Relaxed structures: amorphous Mg30Zn30Sn23In17 oxide

A learned potential made each cell by melting and quenching, and DFT then relaxed it at 0 K.

A cell of the glass, with its volume free (In8Mg13O58Sn10Zn13), relaxed in r2SCAN+rVV10:
102
Lattice="10.6922 0 0 0 10.6922 0 0 0 10.6922" pbc="T T T"
Sn 8.107 8.007 0.204
In 6.974 3.173 0.37
O 9.679 9.32 0.442
O 1.693 9.789 0.404
O 6.947 9.692 0.577
O 8.447 1.441 0.782
Sn 0.777 5.26 0.765
O 4.334 7.49 0.853
In 3.948 5.399 0.991
In 2.152 1.077 1.077
O 5.842 1.784 1.427
Mg 3.065 8.795 1.595
O 3.958 10.629 1.58
O 10.277 6.483 1.743
Sn 9.616 2.658 1.848
O 8.038 4.076 1.92
Mg 0.159 9.752 2
O 0.33 1.119 2.097
O 7.638 7.439 2.074
Mg 7.764 10.603 2.116
Zn 5.753 7.402 2.307
O 0.297 3.946 2.442
O 2.275 5.528 2.361
O 3.08 2.425 2.456
O 5.208 5.431 2.644
Mg 8.76 6.004 2.831
O 1.587 8.725 2.831
Sn 4.708 1.294 3.051
Mg 0.912 6.958 3.148
O 9.315 10.007 3.198
Zn 6.499 4.155 3.315
O 6.364 0.019 3.588
O 4.44 8.188 3.557
Sn 1.764 3.477 3.651
O 9.001 2.241 3.841
Mg 3.741 5.959 3.969
Mg 10.403 0.713 4.308
O 5.687 2.639 4.348
O 7.777 5.197 4.409
O 9.998 6.928 4.395
O 3.795 0.149 4.499
Mg 2.504 8.876 4.548
O 3.122 4.226 4.735
O 1.136 2.015 4.844
In 9.091 8.806 4.867
In 7.339 1.284 5.047
O 2.092 6.949 4.954
Sn 5.341 9.399 4.96
O 0.406 4.461 5.165
O 7.049 8.317 5.214
In 9.117 3.931 5.338
O 1.005 10.006 5.288
O 4.919 5.772 5.547
Mg 6.677 6.409 5.476
Mg 2.326 0.786 5.665
O 9 0.098 5.768
Mg 4.613 3.807 5.855
Sn 0.502 6.304 6.038
O 3.941 8.596 6.201
O 5.921 0.146 6.433
O 8.015 2.657 6.495
Mg 3.589 6.653 6.592
Zn 1.53 3.519 6.656
O 10.084 7.995 6.754
O 3.271 2.647 7.029
Zn 0.705 9.521 7.085
Zn 9.391 1.21 7.306
O 9.732 5.344 7.313
O 1.927 5.504 7.289
O 7.139 6.294 7.342
O 2.59 0.166 7.503
Zn 4.403 0.978 7.47
O 5.443 3.847 7.664
O 0.097 2.517 7.786
Sn 8.803 7.079 7.999
Zn 3.427 9.184 7.992
Zn 6.825 10.011 7.989
Zn 6.884 2.49 8.123
O 1.765 8.168 8.287
O 7.934 0.871 8.595
O 4.349 6.473 8.556
Zn 1.292 1.154 8.658
Zn 9.73 3.898 8.82
Sn 6.12 5.343 8.777
O 7.991 8.743 8.803
O 10.668 10.321 8.783
Mg 2.394 6.288 9.027
O 5.034 9.562 9.03
O 5.279 1.644 9.143
In 3.761 3.233 9.116
O 7.732 3.968 9.255
O 9.72 7.054 9.767
Zn 5.126 7.835 9.837
O 2.499 1.819 9.943
Sn 0.575 8.605 9.936
Zn 8.983 0.139 10.006
O 6.746 6.703 10.142
O 2.521 4.67 10.261
O 5.24 4.289 10.399
In 5.337 0.214 10.676
O 10.328 3.769 10.676
O 1.576 7.001 10.661

A cell of the glass, with its volume free (In6Mg13O55Sn10Zn13), relaxed in r2SCAN+rVV10:
97
Lattice="10.5236 0 0 0 10.5236 0 0 0 10.5236" pbc="T T T"
Sn 8.138 3.854 0.038
O 8.582 5.81 0.107
Mg 2.951 0.739 0.393
Zn 4.201 8.432 0.472
O 6.032 7.573 0.602
Zn 5.05 2.972 0.682
Sn 1.496 3.927 0.782
O 0.425 8.129 0.791
O 9.787 0.216 0.989
Zn 5.3 5.729 1.003
O 3.425 6.73 1.143
O 9.984 3.495 1.214
O 1.84 1.999 1.343
In 7.811 1.05 1.408
O 3.61 9.867 1.542
Zn 9.381 6.639 1.56
O 7.197 3.127 1.673
O 6.46 10.217 1.931
Zn 1.784 7.311 2.043
Zn 0.044 1.709 2.052
Mg 6.781 8.331 2.221
Zn 9.986 9.216 2.314
O 4.543 2.019 2.376
O 2.172 4.439 2.612
O 8.582 7.994 2.723
O 0.204 6.368 2.934
Sn 4.783 0.005 3.038
O 5.526 5.445 2.963
O 8.744 1.568 3.298
Mg 2.687 2.27 3.327
Mg 8.185 3.466 3.265
Zn 5.176 3.542 3.462
O 0.549 10.168 3.515
Mg 4.223 6.868 3.664
O 5.443 8.543 3.717
O 2.513 7.811 3.78
O 0.766 2.604 3.904
Sn 0.654 4.641 3.904
O 3.15 0.368 4.226
O 9.165 4.833 4.333
Mg 9.212 7 4.301
O 6.775 3.311 4.625
O 5.85 0.44 4.8
In 10.164 1.094 4.785
O 3.734 3.118 4.815
Sn 1.926 9.395 4.805
Mg 6.329 5.402 4.959
O 7.405 7.184 5.182
Mg 7.43 1.497 5.331
O 4.49 5.99 5.442
Sn 6.582 9.045 5.43
O 10.412 8.016 5.538
O 8.371 10.148 5.485
O 1.333 5.016 5.717
Zn 8.519 3.945 6.012
Mg 3.267 4.545 6.112
In 4.752 1.892 6.172
O 0.75 10.522 6.204
O 9.16 2.204 6.258
O 2.58 8.523 6.586
O 7.132 4.917 6.725
In 1.15 6.908 6.829
O 5.127 8.921 6.768
Sn 9.637 9.339 6.923
Zn 7.945 6.589 7.094
O 6.597 1.533 7.25
In 4.364 6.995 7.222
O 3.301 0.863 7.305
O 4.499 3.66 7.438
O 7.83 8.539 7.497
O 9.832 6.017 7.614
O 2.672 5.767 7.79
Mg 1.305 0.985 7.861
Mg 8.456 1.764 8.133
Sn 3.635 9.643 8.128
In 0.257 4.292 8.198
Mg 6.024 4.588 8.256
O 9.815 0.307 8.386
O 6.104 6.63 8.398
O 0.229 8.308 8.366
O 1.463 2.763 8.573
O 8.902 3.583 8.735
Zn 3.377 3.043 8.849
Zn 5.954 1.108 9.059
O 3.561 7.925 9.134
O 5.462 9.751 9.313
Sn 6.823 8.251 9.363
O 1.905 10.365 9.447
Mg 9.906 6.826 9.524
Zn 2.788 6.126 9.801
O 4.335 1.686 9.916
Sn 10.501 9.627 9.946
O 7.595 1.718 9.973
O 0.867 5.417 10.014
O 8.656 8.519 10.094
O 6.106 4.371 10.207
O 3.33 4.214 10.487

A cell of the glass, with its volume free (In8Mg13O58Sn10Zn13), relaxed in r2SCAN+rVV10:
102
Lattice="10.7435 0 0 0 10.7435 0 0 0 10.7435" pbc="T T T"
O 3.402 7.785 0.045
O 9.896 1.892 0.057
Mg 1.366 8.582 0.337
Sn 8.714 9.172 0.333
Zn 2.825 0.567 0.502
Zn 0.642 3.186 0.595
O 8.106 4.439 0.605
O 5.52 5.408 0.609
O 5.104 2.745 1.055
O 0.95 6.919 1.258
O 10.625 9.65 1.339
In 6.051 0.833 1.407
O 2.906 4.985 1.422
O 7.9 10.678 1.372
O 8.775 7.514 1.455
Zn 8.851 1.606 1.594
O 5.675 8.136 1.572
Mg 4.234 6.62 1.656
Sn 6.473 4.153 1.908
Mg 9.275 5.348 2.103
O 0.041 3.996 2.177
O 2.336 1.196 2.279
In 3.474 3.137 2.436
O 7.311 2.424 2.635
Mg 10.46 7.894 2.567
Mg 1.296 5.524 2.686
Zn 7.288 7.406 2.692
O 5.238 0.124 3.149
O 9.936 1.433 3.142
O 7.516 5.431 3.135
Sn 0.345 10.573 3.185
O 5.044 4.468 3.366
Mg 5.142 8.877 3.44
O 1.757 9.162 3.38
O 10.324 6.227 3.531
O 3.851 7.283 3.55
Zn 3.107 0.324 3.944
O 2.246 4.053 3.936
In 0.505 2.907 3.972
O 9.812 9.227 3.956
O 6.896 8.405 4.267
O 4.059 2.053 4.404
Mg 8.447 2.203 4.386
Zn 3.672 5.596 4.402
O 7.656 0.478 4.771
O 1.243 0.93 4.756
Sn 5.823 1.212 4.824
Zn 6.475 4.926 4.793
O 3.982 9.609 5.002
Sn 2.521 8.252 5.08
O 1.756 6.458 5.206
O 9.783 3.17 5.339
Sn 8.348 9.378 5.316
Zn 10.379 6.326 5.395
O 6.774 2.997 5.479
Zn 3.203 3.133 5.639
O 3.947 4.862 6.17
O 6.43 5.976 6.406
O 9.281 7.666 6.414
Zn 0.482 0.397 6.464
O 5.377 0.57 6.618
O 1.342 9.202 6.599
Mg 5.107 9.259 6.602
O 9.444 10.365 6.773
O 1.802 3.359 6.892
Mg 2.056 5.384 6.924
O 3.74 7.636 6.913
O 0.099 5.362 7.021
O 7.043 9.186 6.962
Mg 10.448 3.375 7.116
In 7.017 3.124 7.566
In 7.541 7.28 7.57
Sn 4.79 5.929 7.673
Mg 10.414 8.777 7.681
O 2.957 0.534 7.865
O 0.307 1.561 8.104
O 8.852 3.813 8.219
Mg 7.976 10.433 8.289
In 2.553 9.097 8.351
Sn 2.193 2.263 8.501
Sn 4.915 0.757 8.598
O 4.655 9.47 8.557
O 6.886 1.351 8.749
O 6.028 4.532 8.713
O 4.197 2.626 8.802
O 3.18 5.307 8.769
In 10.222 5.937 8.849
O 5.799 7.103 9.013
O 0.936 7.614 9.07
O 8.498 6.826 9.36
O 9.614 9.764 9.367
Mg 0.109 0.498 9.813
O 0.539 4.557 9.905
O 7.083 9.322 9.899
Zn 8.953 3.311 10.009
Zn 4.658 3.983 10.125
Zn 7.028 5.736 10.096
O 1.779 10.158 10.061
In 2.088 5.965 10.434
Sn 5.249 8.627 10.351
O 2.04 2.219 10.478
O 4.705 0.058 10.724

A cell of the glass, with its volume free (In8Mg13O58Sn10Zn13), relaxed in r2SCAN+rVV10:
102
Lattice="10.8126 0 0 0 10.8126 0 0 0 10.8126" pbc="T T T"
Sn 7.261 1.37 0.045
Mg 1.631 5.054 0.034
O 10.624 5.845 0.062
Zn 3.438 7.304 0.781
O 5.55 0.652 0.916
O 3.742 9.154 1.066
Mg 9.884 0.738 1.259
O 2.288 1.354 1.257
O 6.605 6.574 1.298
In 8.044 8.255 1.433
O 9.158 4.29 1.501
Mg 6.606 4.583 1.527
O 4.641 4.121 1.638
O 9.812 9.591 1.754
O 1.551 4.675 1.946
O 7.925 1.441 2.076
Sn 10.514 5.737 2.133
In 2.683 10.447 2.275
Zn 1.379 2.712 2.389
O 0.906 7.331 2.417
O 6.556 9.213 2.411
O 3.846 6.71 2.539
O 10.529 1.888 2.722
Mg 5.617 7.549 2.808
O 9.135 7.168 2.935
In 6.254 0.408 2.988
Sn 8.958 3.034 3.13
Sn 3.428 4.754 3.079
O 7.304 4.268 3.378
Sn 10.564 8.701 3.466
O 4.17 0.049 3.605
Mg 2.397 7.463 3.729
O 1.556 9.58 3.713
O 2.645 3.039 3.819
O 9.976 4.881 3.961
O 5.683 2.108 4.132
Mg 8.163 5.893 4.197
Mg 3.854 1.735 4.461
O 6.645 7.112 4.505
O 2.362 5.651 4.6
O 4.753 4.692 4.757
O 3.891 8.172 4.89
O 9.313 9.504 4.874
O 6.71 10.545 4.983
O 8.507 2.398 5.057
Zn 7.404 8.758 5.123
Sn 6.419 3.574 5.156
Zn 4.847 9.878 5.165
Zn 0.506 5.724 5.274
O 0.651 7.691 5.252
Zn 4.86 6.54 5.359
Mg 8.405 0.473 5.644
Mg 2.549 3.921 5.759
O 7.7 4.947 6.045
Mg 2.416 8.64 6.098
O 0.536 3.981 6.195
O 3.122 1.993 6.256
In 9.376 3.776 6.649
Zn 1.804 0.788 6.787
In 10.221 8.833 6.793
O 4.213 10.295 6.937
O 5.782 3.031 7.048
O 1.236 9.859 7.039
Mg 7.318 6.67 7.14
O 9.306 7.008 7.141
O 6.968 8.643 7.139
O 5.323 6.489 7.231
O 9.078 10.585 7.397
O 2.7 4.662 7.6
Zn 5.028 8.608 7.642
In 4.596 1.42 7.73
O 3.06 7.841 7.791
O 8.375 2.563 8.008
O 0.878 1.749 8.215
Zn 1.097 3.791 8.206
Sn 3.757 6.05 8.43
Zn 7.46 9.85 8.534
In 6.81 3.944 8.632
O 10.125 4.649 8.611
Mg 1.881 9.035 8.799
In 9.736 1.108 8.851
O 7.669 5.827 8.975
O 0.116 8.221 8.991
O 5.991 0.474 9.118
Sn 9.667 6.571 9.132
O 3.669 2.285 9.472
O 5.128 5.097 9.58
O 2.958 10.498 9.577
O 5.437 8.427 9.655
Sn 1.904 1.433 10.077
O 2.74 6.414 10.149
Zn 6.37 6.729 10.174
O 8.26 10.515 10.221
O 1.084 3.298 10.309
O 8.635 7.896 10.307
O 0.272 0.176 10.396
Sn 4.761 10.149 10.422
Mg 9.938 3.857 10.514
Zn 10.085 9.285 10.463
O 9.19 2.082 10.641
O 6.602 3.247 10.664
Zn 4.519 3.464 10.685

A cell of the glass, with its volume free (In8Mg13O58Sn10Zn13), relaxed in r2SCAN+rVV10:
102
Lattice="10.7113 0 0 0 10.7113 0 0 0 10.7113" pbc="T T T"
Zn 0.316 1.487 0.126
Zn 4.535 10.162 0.073
O 2.091 0.621 0.197
O 5.604 5.039 0.168
Zn 0.927 6.953 0.507
O 6.12 7.982 0.529
O 7.228 2.505 0.57
O 9.852 10.522 0.719
Zn 8.08 0.691 1.004
O 2.779 6.422 1.068
In 7.953 6.954 1.052
In 8.782 3.762 1.241
Sn 2.193 4.247 1.38
O 10.053 7.253 1.496
O 1.471 8.791 1.481
Zn 5.482 1.735 1.634
O 4.197 9.501 1.818
Zn 5.845 4.631 1.992
O 0.425 4.816 2.123
O 1.401 2.438 2.174
Sn 10.123 9.172 2.258
In 2.19 0.364 2.362
O 6.782 0.397 2.396
O 3.873 4.223 2.395
O 7.682 5.305 2.519
O 8.093 8.647 2.47
Mg 6.131 9.15 2.48
Sn 3.113 7.935 2.579
O 4.972 7.08 2.904
O 3.896 1.333 3.047
O 9.131 2.582 2.981
O 6.006 2.977 3.199
O 0.32 10.668 3.234
Mg 10.704 6.353 3.288
Sn 0.255 3.281 3.669
O 1.95 6.806 3.787
Sn 7.408 1.564 4.008
O 2.804 9.441 3.996
Sn 4.101 3.136 4.066
O 10.191 8.131 4.091
Mg 8.051 4.743 4.424
O 2.077 3.929 4.575
O 10.041 4.924 4.554
Mg 8.313 8.624 4.565
O 6.219 8.784 4.633
O 8.458 0.017 4.776
Mg 4.042 0.095 4.76
Sn 5.571 6.828 4.767
Mg 10.344 0.312 5.045
O 5.875 0.769 5.07
O 4.846 4.824 5.107
In 1.314 8.431 5.142
O 0.362 2.078 5.311
O 7.743 3.05 5.35
Mg 2.658 5.718 5.396
O 7.427 6.421 5.41
O 3.54 1.951 5.634
O 4.022 7.101 5.979
O 0.752 10.02 6.243
Sn 6.513 9.992 6.341
Mg 10.54 5.246 6.393
O 1.194 6.742 6.432
Sn 1.86 2.777 6.5
O 8.289 8.871 6.594
O 4.3 10.057 6.653
Zn 7.048 2.611 7.011
O 2.841 4.446 7.034
Zn 4.517 1.305 7.309
In 4.843 4.887 7.348
Sn 7.777 7.155 7.549
O 0.412 3.785 7.605
O 6.513 0.758 7.661
O 9.495 6.165 7.689
In 3.982 8.26 7.72
Zn 1.194 0.039 7.896
O 6.086 8.44 7.86
O 2.505 1.501 8.03
O 5.288 3.008 8.147
O 6.598 5.662 8.096
Zn 0.387 7.416 8.076
Zn 9.793 2.674 8.562
O 7.952 3.013 8.65
O 3.762 6.304 8.66
O 10.397 0.881 8.828
Mg 2.177 4.994 8.784
O 0.659 9.059 9.003
Zn 9.919 5.119 9.434
O 8.411 7.995 9.413
In 9.386 9.863 9.36
Mg 6.641 1.622 9.479
O 0.832 6.137 9.538
Mg 6.915 4.41 9.592
O 3.647 8.816 9.74
Zn 6.659 8.961 9.672
Mg 3.184 1.971 9.853
O 7.505 10.624 10.012
O 2.592 3.76 10.254
Mg 1.908 9.464 10.4
O 4.892 1.254 10.504
O 10.271 3.226 10.528
O 8.408 5.312 10.551
In 4.525 6.723 10.55

A cell of the glass, with its volume free (In6Mg13O55Sn10Zn13), relaxed in r2SCAN+rVV10:
97
Lattice="10.6937 0 0 0 10.6937 0 0 0 10.6937" pbc="T T T"
Zn 7.619 1.579 0.01
O 1.442 2.058 0.062
O 0.415 4.908 0.219
In 6.248 7.159 0.231
O 9.017 2.789 0.621
O 7.962 5.921 0.641
Mg 3.36 9.242 0.624
Mg 7.511 4.062 0.955
O 2.963 4.407 1.049
O 10.104 7.863 0.991
O 1.59 10.247 1.02
O 9.525 10.599 1.174
O 7.209 8.874 1.488
O 5.543 3.776 1.569
Zn 4.882 0.662 1.8
O 6.769 1.094 1.911
Sn 1.787 1.367 1.945
O 5.053 6.771 1.924
Sn 1.173 4.673 2.092
Zn 9.056 6.65 2.121
Mg 0.337 9.12 2.194
O 4.287 9.574 2.39
Mg 9.382 2.672 2.48
Sn 4.293 5.038 2.529
Sn 8.081 10.391 2.625
O 3.569 1.85 2.704
O 0.621 2.855 2.696
O 7.899 3.816 2.922
O 10.5 5.713 3.14
Zn 6.293 2.708 3.161
In 5.719 8.214 3.206
O 2.532 5.283 3.485
O 1.542 8.214 3.489
O 7.833 7.028 3.648
O 1.518 0.388 3.731
O 9.546 9.326 3.721
Zn 2.878 9.509 3.733
O 8.916 1.26 3.775
O 5.467 4.978 4.164
Mg 7.425 5.165 4.183
O 6.918 9.64 4.224
Zn 10.499 0.222 4.481
In 1.118 6.594 4.638
Zn 3.347 1.594 4.678
O 5.455 1.967 4.799
O 4.476 7.746 4.913
Sn 8.588 8.151 5.171
O 3.812 10.393 5.318
Zn 8.576 2.25 5.408
In 6.03 0.14 5.686
O 7.79 3.962 5.736
Zn 5.114 6.062 5.8
O 10.348 7.603 5.982
O 10.083 0.967 6.245
O 2.347 2.382 6.205
O 1.513 5.329 6.222
Mg 6.083 3.12 6.283
O 7.316 6.788 6.25
Sn 3.863 8.791 6.554
O 8.032 9.407 6.7
O 7.319 1.44 6.798
O 4.74 4.394 6.795
Zn 8.138 5.282 7.069
Sn 2.841 4.13 7.218
Sn 0.825 1.73 7.438
O 5.415 9.815 7.442
O 4.818 7.22 7.498
Mg 6.672 8.102 7.653
O 2.346 8.271 7.673
Mg 0.35 8.453 7.775
Sn 8.653 0.28 7.879
Mg 0.405 5.473 7.868
O 0.95 3.533 8.271
O 9.237 4.747 8.421
O 1.703 0.335 8.492
O 2.422 5.479 8.74
O 9.868 1.644 8.789
O 10.557 7.001 8.909
O 9.976 9.737 8.887
O 3.497 3.012 8.955
Sn 3.593 7.059 9.168
O 7.577 7.754 9.338
Zn 5.549 10.233 9.427
O 7.451 0.009 9.538
Zn 2.985 1.242 9.586
Zn 8.867 6.253 9.605
Mg 9.89 3.406 9.726
O 6.841 3.152 9.876
O 5.028 5.797 9.889
O 4.833 8.525 10.04
Mg 0.339 0.361 10.148
Mg 1.99 3.93 10.051
In 4.97 3.777 10.175
In 8.744 9.067 10.53
O 4.311 0.425 10.625
Mg 0.708 6.882 10.603
O 2.431 7.637 10.677
